Relaxed surfaces of Li10NaCa4NbSi4S20 (I222)

Miller indices refer to the conventional cell with roughly a = 32.2 Å, b = 6.4 Å, c = 7.6 Å. A slab's termination, or an adsorbate's site, needn't be the most stable one. Unless it was free, the lattice is the bulk crystal's, which may come from another functional.

A (010) slab (16 Ca, 40 Li, 4 Na, 4 Nb, 80 S and 16 Si atoms), relaxed in r2SCAN+rVV10 with the first 60 atoms held:
160
Lattice="7.4126 0 0 0 32.2688 0 0 0 27.4765" pbc="T T F"
Li 0 0 12.127
Li 3.706 0 12.127
Si 3.706 3.241 12.127
Ca 0 3.383 12.127
Li 1.884 6.468 12.128
Li 5.529 6.468 12.126
Ca 0 9.662 12.127
Si 3.706 9.675 12.127
Li 1.768 12.901 12.108
Li 5.644 12.901 12.145
Na 0 16.134 12.127
Nb 3.706 16.134 12.127
Li 1.768 19.368 12.145
Li 5.644 19.368 12.108
Ca 0 22.606 12.127
Si 3.706 22.594 12.127
Li 1.884 25.801 12.126
Li 5.529 25.801 12.128
Ca 0 28.886 12.127
Si 3.706 29.028 12.127
S 2.49 1.983 13.331
S 4.922 30.286 13.331
S 4.885 4.509 13.382
S 2.513 8.436 13.374
S 4.918 10.91 13.363
S 2.494 21.359 13.363
S 4.9 23.833 13.374
S 2.528 27.76 13.382
S 2.482 14.822 13.521
S 4.931 17.447 13.521
S 6.188 1.312 13.956
S 1.225 30.957 13.956
S 1.212 5.224 14.113
S 6.219 7.699 14.102
S 1.178 11.626 14.095
S 6.197 14.151 14.145
S 1.216 18.118 14.145
S 6.234 20.643 14.095
S 1.194 24.57 14.102
S 6.2 27.044 14.113
Nb 0 0 15.35
Na 3.706 0 15.35
Li 1.938 3.233 15.331
Si 0 6.459 15.35
Ca 3.706 6.472 15.35
Li 5.59 9.667 15.349
Ca 3.706 12.751 15.35
Si 0 12.894 15.35
Li 0 16.134 15.35
Li 3.706 16.134 15.35
Si 0 19.375 15.35
Ca 3.706 19.517 15.35
Li 1.823 22.602 15.349
Si 0 25.81 15.35
Ca 3.706 25.797 15.35
Li 5.474 29.035 15.331
Li 5.474 3.233 15.368
Li 1.823 9.667 15.35
Li 5.59 22.602 15.35
Li 1.938 29.035 15.368
S 5.835 1.016 7.382
S 1.57 31.256 7.381
S 1.526 11.882 7.538
S 5.887 20.387 7.537
S 1.502 5.576 7.558
S 5.899 7.436 7.583
S 5.949 13.8 7.557
S 1.465 18.471 7.555
S 1.514 24.836 7.582
S 5.91 26.694 7.558
Nb 7.41 0.002 8.624
Si 7.408 6.493 8.704
Si 0.064 12.878 8.683
Si 7.351 19.394 8.681
Si 0.005 25.778 8.704
Li 6.039 15.723 8.93
Li 1.35 16.558 8.943
Na 3.699 0.009 8.964
Li 5.923 2.812 9.028
Li 1.367 3.753 9.014
Li 5.959 9.321 8.985
Li 1.392 10.068 9.023
Ca 3.709 12.84 9.016
Ca 3.701 19.432 9.015
Li 6.014 22.203 9.021
Li 1.444 22.954 8.987
Li 6.036 28.52 9.012
Li 1.478 29.463 9.031
Ca 3.698 6.485 9.072
Ca 3.712 25.786 9.072
S 1.136 14.299 9.935
S 6.284 17.969 9.932
S 0.959 1.562 10.039
S 6.356 5.058 9.981
S 1.051 7.864 10.032
S 6.423 11.483 10.011
S 0.991 20.786 10.009
S 6.363 24.404 10.03
S 1.057 27.211 9.982
S 6.455 30.707 10.041
S 4.942 14.743 10.818
S 2.475 17.529 10.817
S 2.558 4.561 10.909
S 4.888 8.406 10.91
S 2.536 10.963 10.92
S 4.877 21.306 10.92
S 2.525 23.863 10.909
S 4.855 27.707 10.909
S 4.882 1.922 10.959
S 2.531 30.346 10.958
S 1.176 14.212 16.518
S 6.237 18.057 16.518
S 6.242 5.171 16.556
S 1.181 7.728 16.567
S 6.264 11.573 16.568
S 1.149 20.696 16.567
S 6.232 24.54 16.567
S 1.171 27.097 16.556
S 1.236 1.392 16.658
S 6.181 30.874 16.66
S 4.757 8.271 17.444
S 4.666 14.572 17.437
S 2.749 17.696 17.436
S 2.657 23.999 17.446
S 4.842 1.836 17.542
S 2.717 4.651 17.466
S 2.65 11.077 17.496
S 4.763 21.192 17.495
S 4.697 27.617 17.467
S 2.577 30.434 17.544
Ca 7.404 9.65 18.404
Li 2.216 13.323 18.448
Li 5.184 18.94 18.445
Ca 0.006 22.617 18.404
Li 2.333 0.412 18.546
Ca 0.003 3.294 18.46
Li 5.099 6.067 18.453
Li 2.253 6.813 18.492
Li 5.073 12.381 18.462
Na 7.405 16.126 18.512
Li 2.33 19.883 18.465
Li 5.15 25.449 18.49
Li 2.308 26.2 18.455
Ca 7.407 28.971 18.462
Li 5.056 31.845 18.534
Si 3.77 3.257 18.793
Si 3.702 9.641 18.772
Si 3.711 22.625 18.772
Si 3.645 29.009 18.796
Nb 3.704 16.133 18.852
S 2.242 2.334 19.919
S 5.232 4.252 19.939
S 2.192 8.699 19.893
S 5.209 10.558 19.919
S 2.203 21.709 19.918
S 5.22 23.567 19.894
S 2.18 28.016 19.94
S 5.172 29.933 19.922
S 2.129 15.118 20.094
S 5.276 17.147 20.096

A (001) slab (12 Ca, 30 Li, 3 Na, 3 Nb, 60 S and 12 Si atoms), relaxed in r2SCAN+rVV10:
120
Lattice="6.4457 0 0 0 32.2688 0 0 0 26.2" pbc="T T F"
Li 3.227 6.476 7.567
Li 3.219 25.793 7.567
S 1.536 1.327 8.024
S 0.857 14.25 8.011
S 5.589 18.019 8.011
S 4.91 30.941 8.024
S 5.099 5.188 8.134
S 1.341 7.737 8.149
S 5.104 24.532 8.149
S 1.347 27.081 8.134
Li 2.638 12.745 8.159
Li 3.808 19.524 8.159
S 4.758 11.633 8.261
S 1.688 20.636 8.261
Nb 0 0 9.076
Si 6.441 6.457 9.21
Si 6.173 12.923 9.209
Si 0.272 19.345 9.209
Si 0.004 25.812 9.21
Li 3.223 0 9.331
Li 0 16.134 9.46
Na 3.223 16.134 9.518
Ca 3.245 3.354 9.64
Ca 3.205 9.627 9.643
Ca 3.241 22.642 9.643
Ca 3.201 28.914 9.64
S 1.193 11.677 10.276
S 5.252 20.592 10.276
S 5.111 1.321 10.398
S 1.335 30.948 10.398
S 1.212 5.214 10.493
S 5.222 7.691 10.496
S 1.224 24.578 10.496
S 5.233 27.055 10.493
S 5.153 14.162 10.631
S 1.292 18.107 10.631
Li 0.005 9.686 11.012
Li 6.441 22.582 11.012
Li 0.021 3.22 11.194
Li 3.217 6.458 11.159
Li 3.196 12.861 11.157
Li 3.249 19.408 11.157
Li 3.228 25.811 11.159
Li 6.425 29.049 11.194
S 2.02 1.958 11.895
S 4.489 4.507 11.949
S 1.958 8.427 11.921
S 4.466 10.916 11.925
S 1.813 14.811 11.889
S 4.633 17.458 11.889
S 1.98 21.352 11.925
S 4.488 23.842 11.921
S 1.957 27.762 11.949
S 4.426 30.311 11.895
Na 0 0 13.1
Li 3.223 0 13.1
Si 3.223 3.227 13.1
Ca 0 6.469 13.1
Si 3.223 9.658 13.1
Ca 0 12.789 13.1
Li 0 16.134 13.1
Nb 3.223 16.134 13.1
Ca 0 19.48 13.1
Si 3.223 22.61 13.1
Ca 0 25.799 13.1
Si 3.223 29.041 13.1
S 4.426 1.958 14.305
S 1.957 4.507 14.251
S 4.488 8.427 14.279
S 1.98 10.916 14.275
S 4.633 14.811 14.311
S 1.813 17.458 14.311
S 4.466 21.352 14.275
S 1.958 23.842 14.279
S 4.489 27.762 14.251
S 2.02 30.311 14.305
Li 6.425 3.22 15.006
Li 3.228 6.458 15.041
Li 3.249 12.861 15.043
Li 3.196 19.408 15.043
Li 3.217 25.811 15.041
Li 0.021 29.049 15.006
Li 6.441 9.686 15.188
Li 0.005 22.582 15.188
S 1.292 14.162 15.569
S 5.153 18.107 15.569
S 5.233 5.214 15.707
S 1.224 7.691 15.704
S 5.222 24.578 15.704
S 1.212 27.055 15.707
S 1.335 1.321 15.802
S 5.111 30.948 15.802
S 5.252 11.677 15.924
S 1.193 20.592 15.924
Ca 3.201 3.354 16.56
Ca 3.241 9.627 16.557
Ca 3.205 22.642 16.557
Ca 3.245 28.914 16.56
Li 0 16.134 16.74
Na 3.223 16.134 16.682
Li 3.223 0 16.869
Si 0.004 6.457 16.99
Si 0.272 12.923 16.991
Si 6.173 19.345 16.991
Si 6.441 25.812 16.99
Nb 0 0 17.124
S 1.688 11.633 17.939
S 4.758 20.636 17.939
Li 3.808 12.745 18.041
Li 2.638 19.524 18.041
S 1.347 5.188 18.066
S 5.104 7.737 18.051
S 1.341 24.532 18.051
S 5.099 27.081 18.066
S 4.91 1.327 18.176
S 5.589 14.25 18.189
S 0.857 18.019 18.189
S 1.536 30.941 18.176
Li 3.219 6.476 18.633
Li 3.227 25.793 18.633

A (110) slab (8 Ca, 20 Li, 2 Na, 2 Nb, 40 S and 8 Si atoms), relaxed in r2SCAN+rVV10 with the first 34 atoms held:
80
Lattice="7.4126 0 0 -3.7063 16.4531 0 0 0 29.2473" pbc="T T F"
Li 1.938 1.912 12.079
Li 5.474 1.905 12.115
S 1.178 10.384 12.51
S 2.482 13.631 12.573
Si 0 5.071 12.728
Ca 3.706 5.084 12.731
S -1.216 12.85 13.054
S -2.482 16.204 13.087
Li -1.823 8.217 13.356
Li 1.823 8.217 13.358
S 6.2 3.618 13.699
S 4.922 0.287 13.831
Ca 3.706 11.242 13.961
Si 0 11.381 13.989
S 1.194 6.043 14.195
S 2.528 2.773 14.276
Li 0 14.559 14.624
Li 3.706 14.559 14.624
S -1.178 9.892 14.971
S 4.9 6.623 15.053
Si 3.706 1.284 15.258
Ca 0 1.424 15.286
S 1.216 12.378 15.416
S 2.494 9.047 15.548
Li 1.884 4.448 15.891
Li 5.529 4.449 15.89
S -2.482 12.914 16.16
S -1.216 16.268 16.193
Ca 0 7.581 16.516
Si 3.706 7.594 16.519
S 4.885 2.281 16.737
S 2.482 15.488 16.674
Li 1.768 10.761 17.133
Li -1.768 10.754 17.169
S 5.084 2.109 7.455
S 2.095 3.941 7.831
Li 4.421 0.167 8.514
S 5.251 8.226 8.72
Si 3.578 2.779 8.774
Ca -0.02 2.523 9.054
S 2.234 10.075 9.08
Li 2.225 5.368 9.649
S 2.552 1.123 9.734
Li 5.161 6.088 9.714
S -2.317 14.15 9.901
Si 3.723 8.903 9.992
S 4.701 3.812 10.335
S 6.093 0.2 10.361
Ca 0.089 8.773 10.371
Li 2.55 11.587 10.896
Li -1.739 12.112 10.934
S 2.655 7.302 11.018
S 1.162 4.046 11.305
Nb 3.762 15.141 11.42
S 4.751 10.017 11.562
Na -0.081 15.382 11.567
S -1.158 6.582 11.786
S 2.549 6.083 17.461
S 1.045 2.648 17.685
Na -0.081 13.734 17.68
Nb 3.762 13.978 17.827
S 4.868 8.62 17.942
S -1.051 5.363 18.229
Li 1.967 0.553 18.313
Li 6.256 1.077 18.351
Ca 3.796 3.893 18.877
S 0.996 8.852 18.913
S 2.388 12.465 18.887
Si 0.017 3.762 19.256
S -2.315 14.967 19.345
Li 1.456 6.578 19.534
S -1.154 11.541 19.512
Li -1.481 7.297 19.598
S 5.94 2.59 20.167
Ca 3.686 10.142 20.194
S 1.545 4.439 20.528
Si -0.128 9.886 20.474
Li 0.715 12.498 20.733
S -1.612 8.724 21.415
S 1.377 10.557 21.793

A (100) slab (4 Ca, 10 Li, 1 Na, 1 Nb, 20 S and 4 Si atoms), relaxed in r2SCAN+rVV10:
40
Lattice="6.4457 0 0 0 7.4126 0 0 0 30.4176" pbc="T T F"
S 5.508 1.511 7.397
S 0.937 5.901 7.397
Si 0 0 8.52
Li 3.625 1.463 8.812
Li 2.821 5.95 8.812
Ca 0 3.706 8.903
S 1.415 1.051 9.816
S 5.031 6.361 9.816
S 4.528 2.555 10.746
S 1.918 4.857 10.746
Ca 3.223 0 11.873
Li 0.109 1.838 11.9
Li 6.337 5.575 11.9
Si 3.223 3.706 11.986
S 2.034 2.459 13.225
S 4.412 4.954 13.225
S 5.071 1.231 13.886
S 1.375 6.182 13.886
Nb 0 0 15.209
Li 3.223 0 15.209
Na 0 3.706 15.209
Li 3.223 3.706 15.209
S 1.375 1.231 16.531
S 5.071 6.182 16.531
S 4.412 2.459 17.192
S 2.034 4.954 17.192
Si 3.223 3.706 18.432
Ca 3.223 0 18.545
Li 6.337 1.838 18.517
Li 0.109 5.575 18.517
S 1.918 2.555 19.672
S 4.528 4.857 19.672
S 5.031 1.051 20.602
S 1.415 6.361 20.602
Ca 0 3.706 21.515
Li 2.821 1.463 21.605
Li 3.625 5.95 21.605
Si 0 0 21.897
S 0.937 1.511 23.02
S 5.508 5.901 23.02

A (100) slab (8 Ca, 20 Li, 2 Na, 2 Nb, 40 S and 8 Si atoms), relaxed in r2SCAN+rVV10 with the first 44 atoms held:
80
Lattice="6.4457 0 0 0 7.4126 0 0 0 46.6177" pbc="T T F"
Si 0 0 15.202
Li 3.222 1.884 15.194
Ca 0 3.706 15.189
Li 3.224 5.529 15.194
S 1.236 1.212 16.437
S 5.209 6.2 16.437
S 4.478 2.528 17.153
S 1.968 4.885 17.153
Ca 3.223 0 18.278
Li 0.018 1.938 18.428
Si 3.223 3.706 18.42
Li 6.427 5.474 18.428
S 2.018 2.49 19.678
S 4.427 4.922 19.678
S 5.052 1.225 20.349
S 1.394 6.188 20.349
Nb 0 0 21.661
Li 3.223 0 21.661
Na 0 3.706 21.661
Li 3.223 3.706 21.661
S 1.394 1.225 22.973
S 5.052 6.188 22.973
S 4.427 2.49 23.644
S 2.018 4.922 23.644
Li 6.427 1.938 24.894
Si 3.223 3.706 24.902
Li 0.018 5.474 24.894
Ca 3.223 0 25.044
S 1.968 2.528 26.17
S 4.478 4.885 26.17
S 5.209 1.212 26.886
S 1.236 6.2 26.886
Si 0 0 28.12
Li 3.224 1.884 28.129
Ca 0 3.706 28.133
Li 3.222 5.529 28.129
S 1.248 1.194 29.36
S 5.198 6.219 29.36
S 4.47 2.513 30.097
S 1.975 4.9 30.097
Ca 3.223 0 31.323
Li 0.001 1.823 31.328
Si 3.223 3.706 31.336
Li 6.445 5.59 31.328
S 5.519 1.516 7.466
S 0.925 5.893 7.465
Si 0 7.411 8.586
Li 3.644 1.416 8.894
Li 2.8 5.992 8.893
Ca 6.444 3.705 8.977
S 1.426 1.027 9.885
S 5.019 6.382 9.885
S 4.518 2.532 10.808
S 1.926 4.878 10.808
Li 0.083 1.742 11.929
Li 6.361 5.669 11.929
Si 3.222 3.705 12.013
Ca 3.223 7.412 12.041
S 1.987 2.479 13.229
S 4.457 4.932 13.229
S 5.22 1.203 13.952
S 1.225 6.208 13.952
S 2.005 2.49 32.58
S 4.44 4.927 32.575
S 5.221 1.223 33.3
S 1.231 6.194 33.299
Ca 6.436 3.714 34.443
Si 0.004 0.002 34.544
Li 3.292 1.839 34.595
Li 3.144 5.555 34.596
S 1.315 1.149 35.745
S 5.14 6.231 35.716
S 4.751 2.634 36.622
S 1.707 4.714 36.659
Na 3.281 0.052 37.627
Li 0.517 2.39 37.598
Li 6.112 5.452 37.694
Nb 3.292 3.726 38.043
S 2.239 2.197 39.297
S 4.341 5.287 39.282
